Relaxed structures from a DFT study of these cases:
- Mo in place of one Co atom 0.1 Å below the Co/Si-terminated CoSi(100) surface
- Mo in place of one Co atom 0.9 Å below the Co/Si-terminated CoSi(100) surface
- Mo in place of one Co atom 3.0 Å below the Co/Si-terminated CoSi(100) surface
- Mo in place of one Co atom 4.3 Å below the Co/Si-terminated CoSi(100) surface

They can include metastable forms, forms that only their symmetry keeps from distorting, and reference structures, such as a clean host or a free molecule. Many lattices were held, and may come from another functional. Learned potentials proposed many of the starting structures, and made any amorphous part.

A slab (39 Co, 1 Mo and 40 Si atoms), relaxed in rev-vdW-DF2 with the first 24 atoms held:
80
Lattice="8.833 0 0 0 8.833 0 0 0 23.3" pbc="T T F"
Co 3.776 1.568 5.5
Co 8.193 1.568 5.5
Co 3.776 5.985 5.5
Co 8.193 5.985 5.5
Si 2.903 3.722 5.555
Si 7.319 3.722 5.555
Si 2.903 8.139 5.555
Si 7.319 8.139 5.555
Si 1.514 1.514 6.374
Si 5.93 1.514 6.374
Co 0.64 3.776 6.428
Co 5.056 3.776 6.428
Si 1.514 5.93 6.374
Si 5.93 5.93 6.374
Co 0.64 8.193 6.428
Co 5.056 8.193 6.428
Co 2.848 2.848 7.708
Co 7.265 2.848 7.708
Co 2.848 7.265 7.708
Co 7.265 7.265 7.708
Si 3.722 0.695 7.763
Si 8.139 0.695 7.763
Si 3.722 5.111 7.763
Si 8.139 5.111 7.763
Co 1.577 0.634 8.634
Co 5.992 0.632 8.631
Si 0.689 2.895 8.569
Si 5.104 2.893 8.566
Co 1.576 5.045 8.636
Co 5.993 5.047 8.632
Si 0.69 7.309 8.565
Si 5.103 7.308 8.564
Co 3.777 1.556 9.92
Co 8.195 1.558 9.919
Co 3.776 5.968 9.923
Co 8.197 5.969 9.919
Si 2.901 3.708 9.98
Si 7.325 3.71 9.977
Si 2.901 8.123 9.971
Si 7.32 8.126 9.966
Si 1.509 1.51 10.791
Si 5.933 1.507 10.782
Co 5.058 3.759 10.834
Si 1.511 5.913 10.794
Si 5.929 5.917 10.782
Co 0.642 8.178 10.824
Co 5.057 8.174 10.827
Co 0.645 3.758 10.855
Co 2.831 2.841 12.134
Co 7.262 2.844 12.132
Co 2.835 7.25 12.12
Co 7.252 7.256 12.108
Si 3.722 0.674 12.178
Si 8.146 0.683 12.176
Si 3.717 5.089 12.197
Si 8.141 5.091 12.187
Co 1.58 0.649 13.008
Co 5.992 0.642 12.988
Si 5.112 2.894 12.995
Co 5.993 5.06 13.005
Si 0.688 7.324 12.991
Si 5.111 7.313 12.993
Si 0.702 2.92 13.098
Co 1.563 5.07 13.063
Co 8.133 1.523 14.292
Co 3.741 1.554 14.291
Co 3.751 6 14.303
Co 8.141 6.007 14.286
Si 2.908 3.722 14.49
Si 7.296 3.719 14.519
Si 7.295 8.145 14.504
Si 2.899 8.16 14.531
Co 5.096 3.781 15.118
Co 0.657 8.214 15.094
Co 5.103 8.208 15.111
Si 1.503 1.503 15.187
Si 5.894 1.585 15.154
Si 5.907 5.999 15.16
Si 1.516 6.111 15.19
Mo 0.673 3.819 15.537

A slab (39 Co, 1 Mo and 40 Si atoms), relaxed in rev-vdW-DF2 with the first 24 atoms held:
80
Lattice="8.833 0 0 0 8.833 0 0 0 23.3" pbc="T T F"
Co 3.776 1.568 5.5
Co 8.193 1.568 5.5
Co 3.776 5.985 5.5
Co 8.193 5.985 5.5
Si 2.903 3.722 5.555
Si 7.319 3.722 5.555
Si 2.903 8.139 5.555
Si 7.319 8.139 5.555
Si 1.514 1.514 6.374
Si 5.93 1.514 6.374
Co 0.64 3.776 6.428
Co 5.056 3.776 6.428
Si 1.514 5.93 6.374
Si 5.93 5.93 6.374
Co 0.64 8.193 6.428
Co 5.056 8.193 6.428
Co 2.848 2.848 7.708
Co 7.265 2.848 7.708
Co 2.848 7.265 7.708
Co 7.265 7.265 7.708
Si 3.722 0.695 7.763
Si 8.139 0.695 7.763
Si 3.722 5.111 7.763
Si 8.139 5.111 7.763
Co 1.575 0.63 8.633
Co 5.993 0.634 8.634
Si 0.689 2.892 8.568
Si 5.104 2.894 8.568
Co 1.576 5.047 8.629
Co 5.995 5.048 8.632
Si 0.689 7.309 8.565
Si 5.103 7.312 8.564
Co 3.779 1.554 9.923
Co 8.197 1.552 9.919
Co 3.778 5.972 9.916
Co 8.198 5.971 9.918
Si 2.906 3.709 9.97
Si 7.321 3.705 9.974
Si 2.904 8.131 9.975
Si 7.32 8.127 9.97
Si 1.518 1.491 10.796
Si 5.925 1.509 10.792
Co 0.644 3.75 10.84
Co 5.061 3.77 10.829
Si 1.516 5.913 10.781
Si 5.927 5.925 10.782
Co 0.639 8.175 10.846
Co 5.052 8.191 10.824
Co 2.821 2.844 12.114
Co 7.268 2.824 12.123
Co 2.83 7.255 12.107
Co 7.253 7.251 12.111
Si 3.715 0.683 12.232
Si 8.133 0.663 12.195
Si 3.722 5.101 12.196
Si 8.139 5.073 12.18
Co 1.563 0.587 13.04
Co 5.983 0.672 13.031
Si 0.732 2.84 13.025
Si 5.121 2.925 12.997
Co 1.556 5.051 12.998
Co 6.005 5.077 13.011
Si 0.684 7.27 12.998
Si 5.11 7.336 12.973
Co 8.13 1.532 14.328
Co 8.129 5.933 14.301
Co 3.765 6.06 14.298
Si 7.368 3.715 14.532
Si 7.244 8.101 14.506
Mo 3.629 1.673 14.557
Si 2.934 4.024 14.622
Si 2.782 8.077 14.717
Co 0.764 3.619 15.129
Co 5.172 3.847 15.107
Co 0.548 8.044 15.142
Co 5.046 8.232 15.075
Si 5.997 1.613 15.242
Si 1.426 5.934 15.212
Si 5.907 6.044 15.184
Si 1.28 1.317 15.354

A slab (39 Co, 1 Mo and 40 Si atoms), relaxed in rev-vdW-DF2 with the first 24 atoms held:
80
Lattice="8.833 0 0 0 8.833 0 0 0 23.3" pbc="T T F"
Co 3.776 1.568 5.5
Co 8.193 1.568 5.5
Co 3.776 5.985 5.5
Co 8.193 5.985 5.5
Si 2.903 3.722 5.555
Si 7.319 3.722 5.555
Si 2.903 8.139 5.555
Si 7.319 8.139 5.555
Si 1.514 1.514 6.374
Si 5.93 1.514 6.374
Co 0.64 3.776 6.428
Co 5.056 3.776 6.428
Si 1.514 5.93 6.374
Si 5.93 5.93 6.374
Co 0.64 8.193 6.428
Co 5.056 8.193 6.428
Co 2.848 2.848 7.708
Co 7.265 2.848 7.708
Co 2.848 7.265 7.708
Co 7.265 7.265 7.708
Si 3.722 0.695 7.763
Si 8.139 0.695 7.763
Si 3.722 5.111 7.763
Si 8.139 5.111 7.763
Co 1.579 0.628 8.637
Co 5.988 0.643 8.623
Si 0.691 2.895 8.562
Si 5.106 2.889 8.568
Co 1.576 5.039 8.643
Co 5.99 5.037 8.629
Si 0.693 7.307 8.562
Si 5.102 7.312 8.571
Co 3.787 1.549 9.922
Co 8.216 1.571 9.915
Co 3.767 5.96 9.926
Co 8.245 5.957 9.922
Si 7.341 8.147 9.92
Si 2.91 3.7 9.986
Si 7.33 3.708 9.988
Si 2.897 8.113 9.982
Si 1.536 1.503 10.793
Si 5.951 1.494 10.8
Co 0.672 3.731 10.846
Co 5.058 3.734 10.849
Si 1.517 5.904 10.824
Si 5.886 5.867 10.77
Co 0.659 8.193 10.827
Co 5.029 8.217 10.851
Co 2.855 2.83 12.147
Co 2.842 7.234 12.15
Si 3.725 0.681 12.216
Si 8.196 0.736 12.228
Co 7.266 2.83 12.157
Si 3.738 5.074 12.233
Mo 7.236 7.228 12.179
Si 8.192 4.985 12.255
Si 5.113 2.88 13.037
Co 5.997 0.646 13.063
Co 1.607 0.659 13.052
Si 0.72 2.882 13.051
Co 1.608 5.033 13.078
Co 6.001 5.018 13.098
Si 0.766 7.313 13.065
Si 4.984 7.332 13.076
Co 3.744 1.562 14.349
Co 8.152 1.571 14.372
Co 3.71 5.955 14.385
Co 8.171 5.953 14.381
Si 2.907 3.714 14.597
Si 7.318 3.724 14.635
Si 2.9 8.155 14.6
Si 7.305 8.169 14.718
Si 1.49 1.582 15.213
Si 5.894 1.577 15.228
Co 0.695 3.781 15.165
Co 5.099 3.772 15.168
Si 1.48 5.994 15.24
Si 5.895 6.012 15.2
Co 0.695 8.207 15.168
Co 5.079 8.209 15.198

A slab (39 Co, 1 Mo and 40 Si atoms), relaxed in rev-vdW-DF2 with the first 24 atoms held:
80
Lattice="8.833 0 0 0 8.833 0 0 0 23.3" pbc="T T F"
Co 3.776 1.568 5.5
Co 8.193 1.568 5.5
Co 3.776 5.985 5.5
Co 8.193 5.985 5.5
Si 2.903 3.722 5.555
Si 7.319 3.722 5.555
Si 2.903 8.139 5.555
Si 7.319 8.139 5.555
Si 1.514 1.514 6.374
Si 5.93 1.514 6.374
Co 0.64 3.776 6.428
Co 5.056 3.776 6.428
Si 1.514 5.93 6.374
Si 5.93 5.93 6.374
Co 0.64 8.193 6.428
Co 5.056 8.193 6.428
Co 2.848 2.848 7.708
Co 7.265 2.848 7.708
Co 2.848 7.265 7.708
Co 7.265 7.265 7.708
Si 3.722 0.695 7.763
Si 8.139 0.695 7.763
Si 3.722 5.111 7.763
Si 8.139 5.111 7.763
Si 5.105 7.298 8.533
Co 1.56 0.646 8.624
Co 6.013 0.665 8.643
Si 0.699 2.907 8.573
Si 5.108 2.913 8.572
Co 5.997 5.037 8.635
Co 1.585 5.052 8.64
Si 0.685 7.307 8.566
Co 3.769 1.601 9.889
Co 8.219 1.587 9.923
Co 3.754 5.962 9.928
Co 8.212 5.961 9.936
Si 2.901 3.727 10.012
Si 7.334 3.723 9.991
Si 2.814 8.112 9.968
Si 7.374 8.125 9.979
Si 1.519 1.522 10.812
Si 5.967 1.609 10.792
Si 1.503 5.922 10.816
Si 5.964 5.868 10.813
Co 0.647 3.773 10.867
Co 5.065 3.773 10.886
Co 0.641 8.198 10.859
Mo 5.03 8.218 10.912
Si 8.137 0.689 12.223
Co 2.832 2.868 12.179
Co 7.276 2.865 12.178
Si 8.155 5.095 12.245
Co 2.804 7.21 12.181
Co 7.263 7.238 12.207
Si 3.665 0.737 12.307
Si 3.743 5.104 12.253
Co 1.543 0.67 13.078
Co 6.037 0.659 13.112
Si 0.688 2.913 13.051
Si 5.116 2.901 13.067
Co 1.579 5.081 13.082
Co 6.012 5.06 13.1
Si 0.678 7.336 13.053
Si 5.126 7.291 13.161
Co 3.712 1.586 14.406
Co 8.132 1.59 14.371
Co 3.715 5.975 14.402
Co 8.139 5.996 14.363
Si 2.885 3.748 14.598
Si 7.299 3.746 14.613
Si 2.887 8.165 14.602
Si 7.303 8.167 14.631
Si 1.452 1.604 15.236
Co 0.667 3.809 15.164
Co 5.081 3.794 15.185
Si 1.458 6.024 15.231
Co 0.674 8.222 15.175
Co 5.084 8.221 15.223
Si 5.878 1.609 15.26
Si 5.888 6.001 15.277
